Relaxed crystal structures

SrZn2Sb2 (P-3m1), relaxed in r2SCAN:
{"group": "P-3m1", "cell": {"a": 4.509, "c": 7.731}, "sites": [["Sr", "1a", 0, 0, 0], ["Zn", "2d", "1/3", "2/3", 0.3667], ["Sb", "2d", "1/3", "2/3", 0.7282]]}

SrZn2As2 (P-3m1), relaxed in r2SCAN:
{"group": "P-3m1", "cell": {"a": 4.214, "c": 7.271}, "sites": [["Sr", "1a", 0, 0, 0], ["Zn", "2d", "1/3", "2/3", 0.3714], ["As", "2d", "1/3", "2/3", 0.7278]]}

BaZn2As2 (I4/mmm), relaxed in r2SCAN:
{"group": "I4/mmm", "cell": {"a": 4.111, "c": 13.634}, "sites": [["Ba", "2a", 0, 0, 0], ["Zn", "4d", 0, 0.5, 0.25], ["As", "4e", 0, 0, 0.3618]]}

BaZn2Sb2 (I4/mmm), relaxed in r2SCAN:
{"group": "I4/mmm", "cell": {"a": 4.359, "c": 14.59}, "sites": [["Ba", "2a", 0, 0, 0], ["Zn", "4d", 0, 0.5, 0.25], ["Sb", "4e", 0, 0, 0.3637]]}

BaCd2Bi2 (I4/mmm), relaxed in r2SCAN:
{"group": "I4/mmm", "cell": {"a": 4.664, "c": 15.091}, "sites": [["Ba", "2a", 0, 0, 0], ["Cd", "4d", 0, 0.5, 0.25], ["Bi", "4e", 0, 0, 0.3781]]}

BaHg2Bi2 (P4/nmm), relaxed in r2SCAN:
{"group": "P4/nmm", "origin": 2, "cell": {"a": 4.899, "c": 13.974}, "sites": [["Ba", "2c", 0.25, 0.25, 0.242], ["Hg", "2a", 0.75, 0.25, 0], ["Hg", "2c", 0.25, 0.25, 0.6437], ["Bi", "2b", 0.75, 0.25, 0.5], ["Bi", "2c", 0.25, 0.25, 0.8529]]}

BaHg2Sb2 (P-3m1), relaxed in r2SCAN:
{"group": "P-3m1", "cell": {"a": 4.869, "c": 8.015}, "sites": [["Ba", "1a", 0, 0, 0], ["Hg", "2d", "1/3", "2/3", 0.3431], ["Sb", "2d", "1/3", "2/3", 0.7312]]}

BaHg2As2 (P-3m1), relaxed in r2SCAN:
{"group": "P-3m1", "cell": {"a": 4.585, "c": 7.693}, "sites": [["Ba", "1a", 0, 0, 0], ["Hg", "2d", "1/3", "2/3", 0.3496], ["As", "2d", "1/3", "2/3", 0.7342]]}

BaZn2Bi2 (P4/nmm), relaxed in r2SCAN:
{"group": "P4/nmm", "origin": 2, "cell": {"a": 5.24, "c": 10.487}, "sites": [["Ba", "2c", 0.25, 0.25, 0.2436], ["Zn", "2a", 0.75, 0.25, 0], ["Zn", "2c", 0.25, 0.25, 0.6125], ["Bi", "2b", 0.75, 0.25, 0.5], ["Bi", "2c", 0.25, 0.25, 0.877]]}

SrZn2As2 (P63/mmc), relaxed in r2SCAN:
{"group": "P6_3/mmc", "cell": {"a": 4.166, "c": 17.52}, "sites": [["Sr", "2a", 0, 0, 0], ["Zn", "4f", "2/3", "1/3", 0.1427], ["As", "4f", "1/3", "2/3", 0.1211]]}

BaCd2Sb2 (P-3m1), relaxed in r2SCAN:
{"group": "P-3m1", "cell": {"a": 4.819, "c": 8.147}, "sites": [["Ba", "1a", 0, 0, 0], ["Cd", "2d", "1/3", "2/3", 0.3686], ["Sb", "2d", "1/3", "2/3", 0.7358]]}

SrCd2As2 (I4/mmm), relaxed in r2SCAN:
{"group": "I4/mmm", "cell": {"a": 4.267, "c": 13.878}, "sites": [["Sr", "2a", 0, 0, 0], ["Cd", "4d", 0, 0.5, 0.25], ["As", "4e", 0, 0, 0.379]]}

BaHg2Bi2 (P-3m1), relaxed in r2SCAN:
{"group": "P-3m1", "cell": {"a": 5.028, "c": 8.036}, "sites": [["Ba", "1a", 0, 0, 0], ["Hg", "2d", "1/3", "2/3", 0.3418], ["Bi", "2d", "1/3", "2/3", 0.7338]]}
